Relaxed structures from a DFT study of perovskite SrTiO3 with 3 Ba for Sr in 4 formula units; lowest arrangement found, (111) film at +2% biaxial strain

They can include metastable forms, forms that only their symmetry keeps from distorting, and reference structures, such as a clean host or a free molecule. Many lattices were held, and may come from another functional. Learned potentials proposed many of the starting structures, and made any amorphous part.

A crystal, started in the perovskite structure (3 Ba, 12 O, 1 Sr and 4 Ti atoms), loosely relaxed in PBEsol while clamped as a (111) film:
20
Lattice="3.9847 3.9551 -0.0647 4.045 -4.045 0 0.0603 0.0898 -8.0252" pbc="T T T"
O 2.134 -1.985 -7.965
O 2.077 2.031 -7.999
Ti 1.985 -1.871 -6.109
Ti 6.006 -1.923 -6.146
O 6.108 -0.058 -6.055
O 4.108 1.998 -6.057
O 4.14 -2.031 -6.034
O 2.083 -0.011 -6.019
Ba 4.017 0.032 -4.067
Ba 4.044 -3.964 -4.036
O 6.058 1.949 -3.997
O 2.045 1.997 -3.964
Ti 5.978 -1.962 -2.088
Ti 1.953 -1.909 -2.054
O 4.108 -2.069 -1.955
O 2.042 -0.052 -1.957
O 6.091 -0.1 -1.975
O 4.074 1.965 -1.987
Sr 3.975 -3.958 -0.052
Ba 3.987 -0.011 -0.051

A crystal, started in the perovskite structure (Ba3SrTi4O12), relaxed in PBEsol while clamped as a (111) film:
{"group": "Pm", "cell": {"a": 5.636, "b": 5.72, "c": 7.996, "beta": 91.57}, "sites": [["Ba", "1a", 0.9953, 0, 0.5064], ["Ba", "1b", 0.496, 0.5, 0.0053], ["Ba", "1b", 0.4963, 0.5, 0.5059], ["O", "1a", 0.5097, 0, 0.4935], ["O", "1a", 0.5181, 0, 0.996], ["O", "1b", 0.0108, 0.5, 0.9962], ["O", "1b", 0.011, 0.5, 0.4937], ["O", "2c", 0.2612, 0.2435, 0.2433], ["O", "2c", 0.264, 0.245, 0.7509], ["O", "2c", 0.7661, 0.2525, 0.2442], ["O", "2c", 0.7664, 0.2528, 0.7515], ["Sr", "1a", 0.9857, 0, 0.0108], ["Ti", "1a", 0.4814, 0, 0.2587], ["Ti", "1a", 0.4836, 0, 0.7641], ["Ti", "1b", 0.9835, 0.5, 0.2593], ["Ti", "1b", 0.9846, 0.5, 0.7646]]}

A crystal, started in the perovskite structure (Ba3SrTi4O12), relaxed in r2SCAN+rVV10 while clamped as a (111) film:
{"group": "Pm", "cell": {"a": 5.658, "b": 5.738, "c": 8.02, "beta": 91.55}, "sites": [["Ba", "1a", 0.9958, 0, 0.5058], ["Ba", "1b", 0.4966, 0.5, 0.005], ["Ba", "1b", 0.4967, 0.5, 0.5055], ["O", "1a", 0.5092, 0, 0.493], ["O", "1a", 0.5173, 0, 0.9958], ["O", "1b", 0.0105, 0.5, 0.4931], ["O", "1b", 0.0107, 0.5, 0.996], ["O", "2c", 0.2613, 0.2425, 0.2433], ["O", "2c", 0.2638, 0.2439, 0.7517], ["O", "2c", 0.7665, 0.2532, 0.2442], ["O", "2c", 0.7668, 0.2534, 0.7523], ["Sr", "1a", 0.9874, 0, 0.0097], ["Ti", "1a", 0.4808, 0, 0.2587], ["Ti", "1a", 0.4829, 0, 0.7646], ["Ti", "1b", 0.9829, 0.5, 0.2592], ["Ti", "1b", 0.984, 0.5, 0.7651]]}

A crystal, started in the perovskite structure (Ba3SrTi4O12), relaxed in LDA while clamped as a (111) film:
{"group": "Pm", "cell": {"a": 5.564, "b": 5.661, "c": 7.924, "beta": 91.56}, "sites": [["Ba", "1a", 0.9971, 0, 0.5057], ["Ba", "1b", 0.4976, 0.5, 0.0047], ["Ba", "1b", 0.4978, 0.5, 0.5053], ["O", "1a", 0.5085, 0, 0.4949], ["O", "1a", 0.5158, 0, 0.9971], ["O", "1b", 0.0094, 0.5, 0.9972], ["O", "1b", 0.0094, 0.5, 0.4951], ["O", "2c", 0.2591, 0.2448, 0.2437], ["O", "2c", 0.2617, 0.2463, 0.7514], ["O", "2c", 0.764, 0.251, 0.2446], ["O", "2c", 0.7643, 0.2511, 0.7521], ["Sr", "1a", 0.9888, 0, 0.0096], ["Ti", "1a", 0.4855, 0, 0.2575], ["Ti", "1a", 0.4876, 0, 0.7627], ["Ti", "1b", 0.9872, 0.5, 0.2579], ["Ti", "1b", 0.9885, 0.5, 0.7631]]}
